Relaxed surfaces of Ba4Cs2Ag2Au21 (R-3m)

Miller indices refer to the conventional cell with roughly a = 5.7 Å, c = 73.1 Å. A slab's termination, or an adsorbate's site, needn't be the most stable one. Unless it was free, the lattice is the bulk crystal's, which may come from another functional.

A (0001) slab (2 Ag, 21 Au, 4 Ba and 2 Cs atoms), relaxed in r2SCAN+rVV10 with the first 21 atoms held:
29
Lattice="5.7048 0 0 -2.8524 4.9405 0 0 0 39.1564" pbc="T T F"
Ba 2.852 1.647 12.63
Au 0 0 12.697
Au 0 3.294 12.7
Au 0 1.649 14.999
Au -1.424 4.116 14.999
Au 1.424 4.116 14.999
Au 0 0 17.289
Ba 2.852 1.647 17.291
Ag 0 3.294 17.283
Au 0 1.647 19.578
Au -1.426 4.117 19.578
Au 1.426 4.117 19.578
Ag 0 0 21.873
Ba 2.852 1.647 21.866
Au 0 3.294 21.867
Au 0 1.644 24.157
Au -1.428 4.118 24.157
Au 1.428 4.118 24.157
Au 0 0 26.456
Ba 2.852 1.647 26.527
Au 0 3.294 26.46
Cs 2.852 1.647 8.093
Au 0 1.647 10.387
Au -1.426 4.117 10.387
Au 1.426 4.117 10.387
Au 0 1.647 28.77
Au -1.426 4.117 28.77
Au 1.426 4.117 28.77
Cs 2.852 1.647 31.064

A (01-15) slab (6 Ag, 63 Au, 12 Ba and 6 Cs atoms), relaxed in r2SCAN+rVV10 with the first 29 atoms held:
87
Lattice="5.7048 0 0 2.8524 25.7489 0 0 0 29.8227" pbc="T T F"
Au 5.705 22.589 12.871
Au 2.852 3.887 13.511
Au 1.427 6.342 13.472
Au 4.278 6.342 13.472
Ba 2.852 24.757 13.603
Au 4.277 17.46 13.748
Au 7.133 17.46 13.748
Au 5.705 19.894 13.699
Au 2.852 15.019 13.792
Cs 5.705 10.219 13.91
Au 2.852 1.178 14.338
Au 2.852 12.296 14.613
Ba 5.705 3.424 15.093
Au 4.279 21.799 15.212
Au 7.131 21.799 15.212
Ag 5.705 24.237 15.165
Ba 5.705 14.425 15.33
Ag 2.852 19.361 15.258
Au 2.852 5.553 15.81
Au 2.852 16.671 16.086
Cs 5.705 7.63 16.513
Au 2.852 2.831 16.631
Au 1.428 0.389 16.675
Au 4.277 0.389 16.675
Au 2.852 23.704 16.724
Ba 5.705 18.842 16.821
Au 2.852 13.962 16.912
Au 1.427 11.507 16.952
Au 4.278 11.507 16.952
Au 2.852 24.199 8.21
Ba 2.852 0.257 8.581
Cs 2.852 11.907 8.683
Au 5.705 5.286 8.818
Au 1.507 7.654 8.985
Au 4.198 7.654 8.985
Au 5.705 16.566 9.121
Au 4.206 18.948 9.139
Au 7.204 18.948 9.139
Au 2.852 21.404 9.059
Au 5.705 2.73 9.57
Au 5.705 14.022 10.012
Ag 5.705 21.08 10.084
Ba 2.852 4.893 10.278
Ag 5.705 0.104 10.405
Ba 2.852 16.094 10.569
Au 4.252 23.374 10.568
Au 7.158 23.374 10.568
Au 5.705 7.076 11.22
Au 5.705 18.345 11.413
Cs 2.852 9.313 11.735
Au 1.439 1.955 11.942
Au 4.266 1.955 11.942
Au 5.705 4.335 12.037
Au 5.705 25.304 11.972
Ba 2.852 20.43 12.053
Au 4.266 13.067 12.246
Au 7.143 13.067 12.246
Au 5.705 15.549 12.326
Au 2.852 21.039 17.621
Au 5.705 2.303 18.096
Au 1.442 4.78 18.187
Au 4.262 4.78 18.187
Ba 5.705 23.157 18.338
Au 5.705 13.5 18.42
Au 2.852 18.325 18.401
Au 4.261 15.881 18.477
Au 7.148 15.881 18.477
Cs 2.852 8.501 18.697
Au 2.852 25.263 19.002
Au 5.705 10.751 19.201
Ba 2.852 1.746 19.857
Ag 5.705 17.773 20.009
Au 4.299 20.136 19.987
Au 7.111 20.136 19.987
Ba 2.852 12.86 20.093
Ag 2.852 22.493 20.269
Au 5.705 3.819 20.416
Au 5.705 15.167 20.88
Au 5.705 22.194 21.242
Au 5.705 1.274 21.304
Au 4.345 24.633 21.266
Au 7.064 24.633 21.266
Au 1.502 10.176 21.445
Au 4.203 10.176 21.445
Ba 2.852 17.201 21.525
Au 5.705 12.579 21.581
Cs 2.852 5.921 21.743

A (10-17) slab (6 Ag, 63 Au, 12 Ba and 6 Cs atoms), relaxed in r2SCAN+rVV10 with the first 29 atoms held:
87
Lattice="5.7048 0 0 -2.8524 26.9832 0 0 0 29.341" pbc="T T F"
Ag 2.852 1.443 12.686
Au 2.852 20.781 12.657
Cs 2.852 16.629 12.796
Au -1.424 26.01 12.918
Au 1.424 26.01 12.918
Au 2.852 4.221 13.194
Au 0 11.85 13.233
Au 2.852 23.576 13.156
Au 1.428 9.416 13.471
Au 4.277 9.416 13.471
Cs 0 18.797 13.593
Ag 2.852 7 13.703
Au 0 14.645 13.732
Ba 0 2.153 14.172
Au 0 24.282 14.644
Ba 2.852 12.615 14.693
Au -1.427 21.835 14.889
Au 1.427 21.835 14.889
Au 2.852 0.08 15.148
Au 0 7.698 15.195
Au 1.426 5.277 15.428
Au 4.279 5.277 15.428
Au 2.852 2.855 15.661
Au 0 10.473 15.707
Au -1.427 15.701 15.967
Au 1.427 15.701 15.967
Au 0 13.255 16.212
Ba 2.852 24.922 16.163
Ba 2.852 8.401 16.684
Cs 0 13.83 7.843
Ag 2.852 26.312 8.104
Au 0 18.715 8.435
Au -1.335 24.027 8.57
Au 1.335 24.027 8.57
Au 0 1.943 8.745
Au 2.852 9.724 8.736
Au 0 21.571 8.695
Cs 2.852 16.944 8.844
Ag 0 4.834 9.108
Au 1.35 7.323 9.1
Au 4.355 7.323 9.1
Ba 2.852 0.203 9.444
Au 2.852 12.365 9.353
Au 2.852 22.097 9.829
Ba 0 10.285 10.199
Au -1.393 19.857 10.544
Au 1.393 19.857 10.544
Au 2.852 5.485 10.559
Au 2.852 24.957 10.698
Au 1.417 3.162 10.943
Au 4.288 3.162 10.943
Au 0 0.778 11.299
Au 2.852 8.3 11.262
Au -1.412 13.581 11.477
Au 1.412 13.581 11.477
Ba 0 22.869 11.609
Au 2.852 11.141 11.834
Ba 0 6.22 12.12
Au 0 22.794 17.099
Ag 0 3.58 17.168
Cs 0 19.036 17.307
Au 1.426 1.195 17.432
Au 4.279 1.195 17.432
Au 0 6.365 17.647
Au 0 25.746 17.555
Au 2.852 13.888 17.652
Au 1.414 11.511 17.975
Au 4.291 11.511 17.975
Au 2.852 16.726 18.096
Ag 0 9.119 18.179
Ba 2.852 4.381 18.796
Au -1.478 24.026 19.117
Au 1.478 24.026 19.117
Ba 0 14.708 19.211
Au 2.852 26.457 19.29
Au 0 2.238 19.721
Au 2.852 9.764 19.782
Au 1.451 7.39 19.859
Au 4.253 7.39 19.859
Cs 2.852 20.778 19.978
Au 0 4.918 20.114
Au 2.852 12.476 20.282
Au -1.348 17.474 20.281
Au 1.348 17.474 20.281
Ba 2.852 0.211 20.496
Au 2.852 15.11 20.696
Ba 0 10.577 21.158

A (20-25) slab (10 Ag, 105 Au, 20 Ba and 10 Cs atoms), relaxed in r2SCAN+rVV10 with the first 55 atoms held:
145
Lattice="5.7048 0 0 -2.8524 49.4835 0 0 0 28.6823" pbc="T T F"
Au 2.852 43.794 12.238
Au 2.852 3.627 12.336
Ba 2.852 23.719 12.286
Cs 0 12.874 12.446
Au 0 33.031 12.385
Au 0 21.459 12.665
Au -1.424 46.202 12.668
Au 1.424 46.202 12.668
Au 2.852 10.711 12.81
Au -1.427 35.453 12.812
Au 1.427 35.453 12.812
Ba 2.852 19.123 13.062
Ag 0 28.512 13.147
Ag 0 48.591 13.099
Ba 0 8.496 13.185
Au 0 16.908 13.437
Au -1.427 41.65 13.435
Au 1.427 41.65 13.435
Au 2.852 6.16 13.582
Au -1.424 30.901 13.578
Au 1.424 30.901 13.578
Cs 2.852 14.745 13.8
Au 0 23.992 13.91
Au 0 44.071 13.862
Ba 0 3.9 13.96
Au 2.852 33.308 14.008
Au 2.852 1.644 14.341
Au -1.426 26.386 14.341
Au 1.426 26.386 14.341
Au 0 19.464 14.674
Ba 2.852 48.872 14.722
Au 2.852 8.701 14.82
Au 2.852 28.78 14.772
Cs 0 38.026 14.882
Au 1.428 21.871 15.104
Au 4.277 21.871 15.104
Au 0 46.612 15.101
Au 1.425 11.122 15.247
Au 4.28 11.122 15.247
Au 2.852 35.864 15.246
Ag 2.852 24.26 15.535
Ba 2.852 44.276 15.497
Ag 2.852 4.181 15.583
Ba 0 33.649 15.621
Au 1.425 17.319 15.871
Au 4.28 17.319 15.871
Au 0 42.061 15.872
Au 1.428 6.57 16.014
Au 4.277 6.57 16.014
Au 2.852 31.312 16.017
Cs 2.852 39.898 16.236
Au 2.852 19.741 16.298
Au 0 49.145 16.346
Au 0 8.978 16.444
Ba 0 29.053 16.396
Ba 0 18.104 8.3
Ag 2.852 27.785 8.312
Cs 0 13.444 8.558
Au 2.852 16.141 8.587
Au 0 5.238 8.711
Au -1.351 40.965 8.837
Au 1.351 40.965 8.837
Ba 2.852 3.399 8.86
Au -1.501 30.182 8.851
Au 1.501 30.182 8.851
Cs 2.852 37.155 8.895
Au 0 32.581 9.142
Au 2.852 43.37 9.081
Au 2.852 23.221 9.274
Au 0 0.838 9.375
Au -1.472 25.618 9.458
Au 1.472 25.618 9.458
Au 0 27.948 9.666
Ba 0 48.117 9.655
Au 2.852 18.664 9.821
Au 0 7.837 9.99
Au 1.446 21.017 10.207
Au 4.259 21.017 10.207
Ag 0 23.382 10.226
Au 2.852 45.823 10.159
Au 0 35.005 10.396
Au 1.359 10.218 10.54
Au 4.346 10.218 10.54
Ba 2.852 32.825 10.613
Ba 0 43.446 10.559
Ag 0 3.306 10.692
Au 1.423 16.462 11.027
Au 4.281 16.462 11.027
Au 2.852 41.161 11.13
Au 1.393 5.708 11.181
Au 4.312 5.708 11.181
Au 0 30.449 11.171
Au 2.852 8.049 11.344
Cs 0 38.842 11.333
Au 0 18.927 11.441
Au 2.852 48.3 11.382
Ba 2.852 28.209 11.452
Au 1.438 1.201 11.858
Au 4.267 1.201 11.858
Au 0 25.952 11.857
Au 1.438 2.087 16.824
Au 4.267 2.087 16.824
Au 2.852 26.82 16.825
Ba 0 24.563 17.23
Au 2.852 33.845 17.241
Au 0 4.472 17.3
Cs 2.852 13.93 17.349
Au 0 44.722 17.339
Au 2.852 22.323 17.511
Au -1.459 47.064 17.502
Au 1.459 47.064 17.502
Au 0 11.611 17.552
Au -1.429 36.31 17.655
Au 1.429 36.31 17.655
Ag 2.852 49.466 17.99
Ba 2.852 9.325 18.124
Ba 0 19.947 18.069
Au -1.494 42.554 18.142
Au 1.494 42.554 18.142
Au 2.852 17.767 18.286
Au 0 6.949 18.523
Ag 2.852 29.39 18.456
Au -1.406 31.755 18.475
Au 1.406 31.755 18.475
Au 2.852 44.935 18.692
Au 0 34.108 18.861
Ba 2.852 4.654 19.027
Au 2.852 24.824 19.016
Au -1.381 27.154 19.224
Au 1.381 27.154 19.224
Au 0 2.451 19.307
Au 0 29.551 19.408
Au 2.852 20.191 19.54
Au 0 9.402 19.601
Au 1.501 11.807 19.845
Au 4.204 11.807 19.845
Cs 0 15.617 19.787
Au 1.351 22.59 19.831
Au 4.354 22.59 19.831
Ba 0 49.373 19.822
Au 2.852 47.534 19.971
Au 0 36.631 20.096
Cs 2.852 39.328 20.125
Ag 0 24.987 20.37
Ba 2.852 34.668 20.382

A (02-27) slab (10 Ag, 105 Au, 20 Ba and 10 Cs atoms), relaxed in r2SCAN+rVV10 with the first 49 atoms held:
145
Lattice="5.7048 0 0 2.8524 50.1369 0 0 0 28.3969" pbc="T T F"
Au 5.705 16.289 11.964
Cs 2.852 9.947 12.157
Au 1.425 13.848 12.232
Au 4.28 13.848 12.232
Au 5.705 38.916 12.234
Ag 5.705 46.01 12.217
Ba 2.852 25.591 12.469
Au 5.705 5.179 12.723
Ba 2.852 41.102 12.749
Au 1.424 2.753 12.995
Au 4.281 2.753 12.995
Au 5.705 20.758 13.019
Au 5.705 27.82 12.998
Au 2.852 0.334 13.271
Au 1.428 18.34 13.295
Au 4.277 18.34 13.295
Au 5.705 43.409 13.292
Ba 2.852 30.127 13.541
Au 2.852 15.913 13.567
Ba 2.852 45.639 13.821
Au 1.427 7.245 14.058
Au 4.278 7.245 14.058
Cs 5.705 11.145 14.133
Ag 5.705 25.219 14.073
Au 5.705 32.314 14.056
Au 2.852 4.804 14.327
Au 1.426 22.797 14.347
Au 4.279 22.797 14.347
Au 5.705 47.865 14.347
Au 5.705 40.789 14.368
Au 2.852 13.279 14.638
Ag 2.852 20.374 14.621
Cs 2.852 34.448 14.561
Au 4.28 38.348 14.636
Au 7.13 38.348 14.636
Ba 2.852 50.091 14.873
Au 5.705 29.68 15.127
Ba 5.705 15.466 15.153
Au 2.852 2.184 15.402
Au 4.281 27.253 15.399
Au 7.129 27.253 15.399
Au 5.705 45.259 15.424
Au 2.852 17.773 15.696
Au 2.852 24.835 15.675
Au 4.277 42.841 15.7
Au 7.133 42.841 15.7
Ba 5.705 4.491 15.945
Au 2.852 40.414 15.971
Ba 5.705 20.002 16.225
Au 2.853 29.148 8.23
Au 2.852 21.842 8.432
Au 2.852 44.56 8.475
Au 1.491 19.413 8.596
Au 4.214 19.413 8.596
Ba 5.705 31.113 8.64
Cs 5.704 36.174 8.652
Ba 5.704 46.4 8.738
Au 5.705 1.342 8.793
Cs 2.852 12.197 8.835
Au 5.705 17.021 8.772
Ag 2.853 26.411 9.195
Au 2.851 33.537 9.307
Ag 5.705 21.636 9.413
Au 2.853 48.87 9.411
Au 5.705 5.884 9.537
Au 1.504 8.259 9.458
Au 4.201 8.259 9.458
Au 1.481 23.988 9.559
Au 4.224 23.988 9.559
Au 2.853 41.935 9.564
Ba 2.853 0.924 9.943
Au 5.704 14.53 9.851
Au 4.208 39.542 10.019
Au 7.201 39.542 10.019
Ba 2.852 16.664 10.213
Au 2.852 30.874 10.396
Au 5.704 3.392 10.539
Au 5.705 26.034 10.647
Au 4.244 28.388 10.642
Au 7.166 28.388 10.642
Au 2.852 46.404 10.581
Au 5.705 18.989 10.901
Au 4.251 44 10.933
Au 7.158 44 10.934
Ba 2.852 5.621 11.014
Au 5.705 41.66 10.959
Ba 2.853 21.165 11.392
Cs 2.851 36.577 11.579
Ag 5.705 0.725 11.68
Au 5.705 7.838 11.744
Au 4.295 32.903 11.678
Au 7.115 32.903 11.679
Au 5.705 23.364 11.897
Au 5.705 30.453 11.879
Au 4.289 48.447 11.893
Au 7.12 48.447 11.893
Au 2.853 6.762 16.393
Au 4.314 31.763 16.508
Au 7.097 31.763 16.508
Ag 5.705 49.689 16.479
Au 2.853 29.309 16.648
Cs 5.705 35.511 16.631
Au 2.852 15.147 16.765
Au 2.852 22.232 16.76
Au 4.29 47.236 16.795
Au 7.119 47.236 16.795
Au 2.853 37.747 16.941
Au 1.431 12.668 16.995
Au 4.275 12.668 16.995
Cs 5.706 9.034 17.1
Ag 2.852 44.833 17.142
Ba 5.705 24.404 17.471
Ba 5.705 39.939 17.621
Au 2.853 3.869 17.797
Au 2.852 26.625 17.771
Au 1.409 1.517 17.854
Au 4.295 1.516 17.854
Au 2.852 19.505 18.018
Au 1.392 17.141 18.108
Au 4.313 17.14 18.108
Au 2.853 49.311 18.054
Au 2.852 42.295 18.183
Au 5.706 14.756 18.378
Ba 5.705 28.965 18.441
Au 1.366 6.064 18.605
Au 4.339 6.064 18.605
Au 2.853 31.108 18.798
Ba 5.704 44.393 18.816
Au 5.705 3.645 18.96
Au 1.353 21.64 19.023
Au 4.351 21.64 19.023
Ag 2.852 24.023 19.147
Au 2.852 39.789 19.132
Au 4.353 37.394 19.24
Au 7.057 37.394 19.24
Au 2.852 46.736 19.246
Ag 5.705 19.223 19.327
Au 5.706 12.041 19.373
Ba 5.705 48.858 19.661
Ba 2.853 13.947 19.796
Au 2.853 28.648 19.892
Cs 2.853 9.174 20.042
Au 4.377 26.252 20.031
Au 7.032 26.252 20.031
Cs 5.706 33.335 19.963

A (02-21) slab (10 Ag, 105 Au, 20 Ba and 10 Cs atoms), relaxed in r2SCAN+rVV10 with the first 45 atoms held:
145
Lattice="5.7048 0 0 -2.8524 48.8214 0 0 0 28.3655" pbc="T T F"
Au 0 9.023 12.023
Au -1.427 33.434 12.025
Au 1.427 33.434 12.025
Cs 2.852 11.215 12.098
Au 2.852 17.342 12.305
Ag 2.852 21.922 12.459
Au 2.852 26.504 12.614
Au 2.852 31.094 12.769
Au 2.852 41.722 13.128
Au 2.852 46.312 13.283
Ag 0 2.072 13.437
Au 0 6.652 13.592
Cs 0 12.779 13.799
Au 2.852 14.971 13.874
Ba 0 17.216 13.948
Au -1.427 39.381 13.872
Au 1.427 39.381 13.872
Au 2.852 19.585 14.026
Au -1.424 43.995 14.03
Au 1.424 43.995 14.03
Ba 0 21.874 14.106
Au 2.852 24.161 14.183
Au -1.426 48.571 14.183
Au 1.426 48.571 14.183
Au 1.424 4.326 14.336
Au 4.281 4.326 14.336
Ba 0 26.447 14.26
Au 2.852 28.737 14.34
Ba 0 31.105 14.417
Au 1.427 8.94 14.494
Au 4.278 8.94 14.494
Au 2.852 33.351 14.492
Cs 0 35.542 14.567
Au 0 41.669 14.774
Ag 0 46.25 14.928
Au 2.852 2.01 15.083
Au 2.852 6.6 15.238
Au 2.852 17.228 15.597
Au 2.852 21.818 15.751
Ag 2.852 26.399 15.906
Au 2.852 30.98 16.061
Au 1.427 14.887 16.341
Au 4.278 14.887 16.341
Cs 2.852 37.106 16.267
Au 0 39.298 16.343
Au 0 41.871 8.34
Cs 2.852 12.588 8.414
Cs 2.852 36.228 8.354
Ag 2.852 2.217 8.481
Au 0 46.486 8.554
Au 2.852 6.742 8.805
Ba 2.852 17.293 8.949
Au 0 15.129 8.975
Au 0 19.762 9.005
Ba 2.852 22.026 9.026
Au -1.38 44.159 9.084
Au 1.38 44.159 9.084
Au 0 24.372 9.156
Ba 2.852 26.682 9.156
Au -1.363 39.59 9.19
Au 1.363 39.59 9.19
Au 0 28.903 9.311
Au -1.382 48.758 9.268
Au 1.382 48.758 9.268
Au 1.476 4.435 9.412
Au 4.229 4.435 9.412
Ba 2.852 31.461 9.445
Au 2.852 41.889 9.529
Au 0 33.62 9.564
Ag 2.852 46.43 9.612
Au 1.486 9.001 9.699
Au 4.218 9.001 9.699
Au 0 2.17 9.911
Au 0 6.697 9.989
Au 0 17.392 10.657
Au 0 21.988 10.847
Ag 0 26.577 10.945
Au 0 31.159 11.11
Cs 0 36.988 11.242
Au 1.422 15.036 11.439
Au 4.283 15.036 11.439
Au 1.439 19.666 11.501
Au 4.266 19.666 11.501
Au 2.852 39.394 11.492
Ba 0 41.724 11.452
Au 2.852 44.085 11.509
Au 1.443 24.255 11.64
Au 4.262 24.255 11.64
Ba 0 46.366 11.603
Ba 2.852 2.111 11.701
Au 2.852 48.646 11.684
Au 0 4.411 11.844
Au -1.432 28.83 11.81
Au 1.432 28.83 11.81
Ba 2.852 6.74 11.907
Ba 2.852 41.581 16.458
Au 0 43.91 16.522
Au 1.432 19.491 16.556
Au 4.273 19.491 16.556
Au 1.443 24.067 16.725
Au 4.262 24.067 16.725
Ba 2.852 46.211 16.665
Au 0 48.496 16.682
Ba 0 1.956 16.762
Au 2.852 4.237 16.857
Ba 0 6.598 16.914
Au 2.852 8.928 16.874
Au -1.439 28.655 16.864
Au 1.439 28.655 16.864
Au -1.422 33.285 16.927
Au 1.422 33.285 16.927
Cs 0 11.333 17.123
Au 0 17.163 17.256
Ag 0 21.745 17.42
Au 0 26.334 17.519
Au 0 30.929 17.709
Au 0 41.624 18.377
Au 0 46.151 18.454
Au -1.486 39.32 18.667
Au 1.486 39.32 18.667
Ag 2.852 1.892 18.753
Au 2.852 6.433 18.836
Au 0 14.701 18.801
Ba 2.852 16.86 18.92
Au -1.476 43.886 18.953
Au 1.476 43.886 18.953
Au 0 19.419 19.055
Au -1.47 48.385 19.098
Au 1.47 48.385 19.098
Au 1.363 8.731 19.176
Au 4.342 8.731 19.176
Ba 2.852 21.639 19.21
Au 0 23.95 19.21
Au 1.38 4.163 19.282
Au 4.325 4.163 19.282
Ba 2.852 26.296 19.339
Au 0 28.559 19.36
Ba 2.852 31.028 19.416
Au 0 33.192 19.39
Au 2.852 41.579 19.561
Au 0 1.835 19.811
Ag 2.852 46.104 19.884
Au 0 6.451 20.026
Cs 2.852 12.093 20.011
Cs 2.852 35.733 19.952

A (01-12) slab (6 Ag, 63 Au, 12 Ba and 6 Cs atoms), relaxed in r2SCAN+rVV10 with the first 37 atoms held:
87
Lattice="5.7048 0 0 0 24.6181 0 0 0 30.7553" pbc="T T F"
Ag 2.852 21.242 12.671
Au 1.424 3.546 12.773
Au 4.281 3.546 12.773
Cs 0 12.01 13.086
Au 2.852 1.167 13.284
Au 1.427 8.121 13.392
Au 4.278 8.121 13.392
Au 2.852 14.183 13.381
Ba 0 16.41 13.68
Au 2.852 5.718 13.898
Au 2.852 18.759 13.995
Ba 0 21.029 14.304
Au 2.852 23.296 14.61
Ba 0 0.945 14.916
Au 2.852 3.215 15.225
Au 2.852 16.256 15.321
Ba 0 5.564 15.539
Au 2.852 7.791 15.839
Au 1.427 13.853 15.827
Au 4.278 13.853 15.827
Au 2.852 20.808 15.936
Cs 0 9.964 16.133
Au 1.424 18.428 16.446
Au 4.281 18.428 16.446
Ag 2.852 0.732 16.549
Au 0 16.039 16.954
Au 1.426 22.966 17.058
Au 4.279 22.966 17.058
Au 2.852 5.274 17.162
Ag 0 20.581 17.567
Au 1.428 2.885 17.669
Au 4.277 2.885 17.669
Cs 2.852 11.349 17.982
Au 0 0.506 18.18
Au 1.425 7.46 18.289
Au 4.28 7.46 18.289
Au 0 13.522 18.277
Cs 2.852 12.385 7.689
Au 0 14.795 8.544
Au 0 1.741 8.711
Au 1.505 8.709 8.749
Au 4.2 8.709 8.749
Ba 2.852 16.988 8.704
Au 0 6.342 9.039
Au 0 19.394 8.991
Ba 2.852 21.615 9.218
Au 0 23.846 9.626
Ba 2.852 1.586 9.943
Au 0 3.946 10.265
Au 0 16.926 10.41
Ba 2.852 6.248 10.541
Au 1.425 14.516 10.976
Au 4.279 14.516 10.976
Au 0 21.458 10.997
Au 0 8.514 11.055
Cs 2.852 10.769 11.211
Au 1.437 19.117 11.495
Au 4.268 19.117 11.495
Ag 0 1.399 11.667
Au 2.852 16.737 12.03
Au 1.443 23.638 12.106
Au 4.262 23.638 12.106
Au 0 5.918 12.286
Ba 2.852 15.824 18.641
Au 0 5.038 18.735
Au 0 18.087 18.933
Ba 2.852 20.403 19.276
Au 0 22.664 19.516
Ba 2.852 0.316 20.023
Au 0 2.52 20.1
Ba 2.852 4.944 20.543
Au 1.486 13.372 20.582
Au 4.219 13.372 20.582
Au 0 15.693 20.618
Au 0 7.086 20.662
Au 0 20.19 20.997
Au 1.477 17.897 21.378
Au 4.228 17.897 21.378
Cs 2.852 9.522 21.57
Au 2.852 15.521 21.72
Ag 0 0.132 21.769
Au 1.499 22.403 21.853
Au 4.206 22.403 21.853
Au 0 4.769 22.031
Au 1.526 2.415 22.392
Au 4.179 2.415 22.392
Ag 2.852 20.05 22.457

A (11-29) slab (8 Ag, 84 Au, 16 Ba and 8 Cs atoms), relaxed in r2SCAN+rVV10 with the first 42 atoms held:
116
Lattice="9.881 0 0 -1.6468 25.854 0 0 0 27.1426" pbc="T T F"
Ba 0 0.271 11.807
Ag 3.294 0.278 11.809
Au 6.587 0.272 11.807
Au 0.824 13.872 12.044
Au 5.765 13.873 12.042
Cs 4.941 9.802 12.127
Au 8.237 18.701 12.226
Au 0.823 23.494 12.395
Au 5.764 23.494 12.395
Au 4.938 2.433 12.565
Au 2.47 7.261 12.746
Au 7.41 7.26 12.748
Cs 8.234 11.331 12.663
Ag 0 20.856 12.981
Ba 3.294 20.863 12.984
Au 6.587 20.862 12.983
Au 3.294 4.602 13.326
Au 6.587 4.605 13.327
Ba 0 4.669 13.349
Au 3.293 13.401 13.389
Au 0.822 18.23 13.569
Au 5.763 18.228 13.573
Au 8.234 23.022 13.741
Au 2.471 1.961 13.909
Au 7.412 1.96 13.913
Au 4.942 6.789 14.093
Ba 8.234 15.521 14.133
Au 1.647 15.584 14.155
Au 4.941 15.587 14.156
Au 0 25.182 14.499
Ba 3.294 25.18 14.498
Ag 6.587 25.187 14.501
Au 0.824 12.929 14.734
Au 5.765 12.928 14.736
Cs 0 8.858 14.819
Au 3.296 17.757 14.917
Au 0.823 22.55 15.087
Au 5.764 22.55 15.087
Au -0.002 1.489 15.257
Au 2.47 6.316 15.44
Au 7.41 6.317 15.438
Cs 3.294 10.387 15.355
Cs -0.013 6.357 7.524
Au 6.17 19.943 8.322
Au 2.723 3.707 8.59
Au 7.138 3.678 8.562
Ba 8.208 17.42 8.682
Ba 4.929 1.159 8.842
Au 1.811 17.373 8.816
Au 4.737 17.406 8.775
Au 8.25 24.861 8.78
Ag 8.299 1.201 9.011
Au 4.913 8.543 9.143
Au 1.66 1.15 9.174
Cs 3.116 12.287 9.302
Au 0.703 15.006 9.443
Au 5.811 15.031 9.452
Au 3.241 19.576 9.605
Au 0.86 24.416 9.712
Au 5.774 24.462 9.698
Au 0.015 3.28 9.95
Ba 8.248 21.829 10.032
Au 7.359 8.018 10.062
Au 2.457 8.099 10.077
Ag 4.802 21.832 10.054
Ba 4.932 5.562 10.322
Au 1.755 21.792 10.274
Au 8.276 5.445 10.588
Au 1.606 5.492 10.57
Au 0.695 19.262 10.726
Au 8.223 14.369 10.83
Au 5.667 19.219 10.925
Au 3.313 24.015 10.975
Au 2.501 2.913 11.242
Au 7.408 2.874 11.22
Au -0.016 7.617 11.393
Ba 3.287 16.41 11.435
Au -0.037 16.595 11.536
Au 6.628 16.584 11.53
Au 1.719 19.927 15.633
Ag 4.927 19.884 15.679
Ba 8.266 19.948 15.667
Au 1.644 3.596 15.926
Au 8.249 3.601 15.918
Ba 4.949 3.76 16.025
Au 8.251 12.602 16.089
Au 0.792 17.37 16.256
Au 5.628 17.247 16.395
Au 3.291 22.061 16.408
Au 0.008 5.81 16.643
Au 2.323 0.84 16.797
Au 7.567 0.892 16.785
Au -0.045 14.803 16.877
Au 6.645 14.754 16.923
Ba 3.297 14.657 17.065
Au 4.839 24.225 17.231
Ba 8.219 24.004 17.304
Ag 1.764 24.174 17.349
Au 0.876 12.212 17.412
Au 5.778 12.161 17.414
Au 8.204 16.949 17.536
Au 4.949 0.577 17.808
Au 0.739 21.53 17.755
Au 5.779 21.612 17.751
Au 2.429 5.168 18.02
Au 7.503 5.165 18.031
Cs 5.116 7.909 18.141
Au 6.691 19.144 18.22
Au 3.321 11.719 18.342
Ag -0.267 19.122 18.522
Ba 3.252 19.168 18.525
Au 3.465 2.741 18.6
Au 6.413 2.769 18.632
Ba 0.011 2.84 18.663
Au 1.21 16.643 18.894
Cs 8.483 13.723 19.877
